Relaxed point defects in CoNiGa2 (Fm-3m)

Each is one defect in a periodic cell, named by the atoms that it adds and removes. Nearby atoms may have rearranged, and its site needn't be the most stable one. Unless it was free, the lattice is the bulk crystal's, which may come from another functional.

One Co vacancy (Co15Ga32Ni16, net moment 20.7 μB), relaxed in r2SCAN:
63
Lattice="-5.7589 5.7589 -5.7589 5.7589 5.7589 -5.7589 5.7589 -5.7589 -5.7589" pbc="T T T"
Ga 4.312 4.312 -12.951
Co 2.851 2.851 -11.518
Ni 5.759 2.879 -11.518
Ni 2.879 5.759 -11.518
Ga 1.393 1.393 -10.124
Ga 4.325 1.447 -10.071
Ga 7.193 1.447 -10.071
Ga 1.447 4.325 -10.071
Ga 4.312 4.312 -10.084
Ga 1.447 7.193 -10.071
Co 2.851 0 -8.667
Co 8.667 0 -8.667
Co 0 2.851 -8.667
Co 0 8.667 -8.667
Ni 0 0 -8.602
Ni 5.759 0 -8.638
Ni 2.879 2.879 -8.638
Co 5.759 2.908 -8.61
Ni 0 5.759 -8.638
Co 2.908 5.759 -8.61
Ga 1.447 -1.447 -7.193
Ga 4.312 -1.434 -7.206
Ga 7.206 -1.434 -7.206
Ga -1.447 1.447 -7.193
Ga 1.447 1.447 -7.193
Ga 4.312 1.434 -7.206
Ga 7.206 1.434 -7.206
Ga -1.434 4.312 -7.206
Ga 1.434 4.312 -7.206
Ga 4.365 4.365 -7.152
Ga -1.434 7.206 -7.206
Ga 1.434 7.206 -7.206
Co 2.908 -2.908 -5.759
Ni 5.759 -2.843 -5.759
Co 0 0 -5.759
Ni 2.879 0 -5.759
Co 5.759 0 -5.759
Ni 5.759 2.843 -5.759
Co -2.908 2.908 -5.759
Ni 0 2.879 -5.759
Co 2.908 2.908 -5.759
Ni -2.843 5.759 -5.759
Co 0 5.759 -5.759
Ni 2.843 5.759 -5.759
Ga 4.365 -4.365 -4.365
Ga -4.365 4.365 -4.365
Ga 4.365 4.365 -4.365
Ga 1.447 -1.447 -4.325
Ga 4.312 -1.434 -4.312
Ga -1.447 1.447 -4.325
Ga 1.447 1.447 -4.325
Ga 4.312 1.434 -4.312
Ga -1.434 4.312 -4.312
Ga 1.434 4.312 -4.312
Ni 2.879 -2.879 -2.879
Ni 0 0 -2.916
Co 2.851 0 -2.851
Ni -2.879 2.879 -2.879
Co 0 2.851 -2.851
Ni 2.879 2.879 -2.879
Ga 1.393 -1.393 -1.393
Ga -1.393 1.393 -1.393
Ga 1.393 1.393 -1.393

One Ni vacancy (Co16Ga32Ni15, net moment 20.9 μB), relaxed in r2SCAN:
63
Lattice="-5.7589 5.7589 -5.7589 5.7589 5.7589 -5.7589 5.7589 -5.7589 -5.7589" pbc="T T T"
Ga 4.327 4.327 -15.836
Ga 4.327 4.327 -12.958
Ga 7.191 1.44 -12.95
Ga 7.191 4.318 -12.95
Ga 1.44 7.191 -12.95
Ga 4.318 7.191 -12.95
Co 2.879 2.879 -11.564
Ni 2.879 0.023 -11.495
Ni 0.023 2.879 -11.495
Ni 5.736 2.879 -11.495
Ni 2.879 5.736 -11.495
Ga 7.191 -1.432 -10.077
Ga 7.199 1.432 -10.086
Ga 10.077 1.432 -10.086
Ga -1.432 7.191 -10.077
Ga 1.432 7.199 -10.086
Ga 1.432 10.077 -10.086
Ga 1.498 1.498 -10.02
Ga 4.261 1.498 -10.02
Ga 1.498 4.261 -10.02
Ga 4.261 4.261 -10.02
Ni 0.023 0.023 -8.638
Co 2.879 -0.047 -8.638
Ni 5.736 0.023 -8.638
Co 8.638 0 -8.638
Co -0.047 2.879 -8.638
Co 5.806 2.879 -8.638
Ni 0.023 5.736 -8.638
Ni 5.736 5.736 -8.638
Co 2.879 5.806 -8.638
Co 0 8.638 -8.638
Ga 1.498 1.498 -7.257
Ga 4.261 1.498 -7.257
Ga 1.498 4.261 -7.257
Ga 4.261 4.261 -7.257
Ga 4.327 -4.318 -7.191
Ga 4.327 -1.44 -7.191
Ga 7.191 -1.432 -7.199
Ga -4.318 4.327 -7.191
Ga -1.44 4.327 -7.191
Ga -1.432 7.191 -7.199
Co 2.879 -2.879 -5.759
Co 0 0 -5.759
Ni 2.879 0.023 -5.782
Co 5.759 0 -5.759
Co -2.879 2.879 -5.759
Ni 0.023 2.879 -5.782
Ni 5.736 2.879 -5.782
Ni 2.879 5.736 -5.782
Co 0 5.759 -5.759
Co 2.879 2.879 -5.712
Ga 1.44 -1.432 -4.327
Ga 4.318 -1.432 -4.327
Ga -1.432 1.44 -4.327
Ga 1.432 1.432 -4.318
Ga -1.432 4.318 -4.327
Ni 2.879 -2.879 -2.879
Co 2.879 0 -2.879
Ni -2.879 2.879 -2.879
Co 0 2.879 -2.879
Ni 2.879 2.879 -2.879
Ga 1.432 1.432 -1.44
Co 0 0 0

One Ga vacancy (Co16Ga31Ni16, net moment 23 μB), relaxed in r2SCAN:
63
Lattice="-5.7589 5.7589 -5.7589 5.7589 5.7589 -5.7589 5.7589 -5.7589 -5.7589" pbc="T T T"
Co 5.76 2.886 -14.399
Ni 8.628 2.887 -14.4
Ni 5.747 5.71 -14.385
Co 2.91 5.797 -14.402
Ga 4.317 1.452 -12.956
Ga 1.444 1.435 -12.914
Ga 7.203 1.448 -12.946
Ga 4.308 4.317 -12.946
Ga 7.205 4.309 -12.937
Ga 1.431 7.194 -12.946
Co -0.015 0.027 -11.491
Ni 8.641 0.011 -11.507
Co 2.853 2.894 -11.491
Ni 5.751 2.876 -11.507
Co 0.005 5.728 -11.479
Ni 2.868 5.756 -11.507
Ni 0.003 8.646 -11.507
Ga 1.444 -1.397 -10.082
Ga 4.317 -1.438 -10.066
Ga 7.203 -1.429 -10.07
Co 1.432 1.447 -10.07
Ga 4.276 1.435 -10.082
Ga 7.192 1.435 -10.082
Ga 4.329 4.339 -10.084
Ga 1.444 7.204 -10.082
Ga 4.308 7.194 -10.07
Ga -1.317 1.512 -10.005
Ga 1.367 4.196 -10.005
Ga -1.409 4.289 -10.032
Co 5.76 -2.881 -8.632
Ni 8.628 -2.883 -8.631
Co 2.853 0.027 -8.623
Ni 5.751 0.011 -8.642
Ni 2.928 2.891 -8.626
Co 5.752 2.878 -8.64
Ni 8.605 2.877 -8.641
Co -2.861 5.74 -8.629
Co 2.841 5.728 -8.643
Ni 0.003 5.792 -8.641
Ga 1.367 1.512 -7.321
Ga 4.308 -1.429 -7.2
Ga 7.205 -1.42 -7.208
Ga 4.329 1.433 -7.178
Ga -1.409 1.485 -7.229
Ga -1.391 4.27 -7.247
Ga 1.394 4.289 -7.229
Ga 4.321 4.33 -7.187
Ga 7.187 4.321 -7.197
Ga 4.299 7.192 -7.208
Ni 5.747 -2.868 -5.807
Co 0.005 0.038 -5.79
Ni 2.868 0.011 -5.762
Co -2.861 2.888 -5.778
Co 2.841 2.874 -5.79
Ni -2.855 5.734 -5.783
Co -0.009 5.74 -5.778
Co 2.91 -2.885 -5.721
Ni 0.003 2.877 -5.725
Ga 1.431 -1.429 -4.324
Ga 1.444 1.435 -4.313
Ga 4.308 1.448 -4.324
Ga 4.299 4.309 -4.325
Ni 0.003 0.011 -2.872
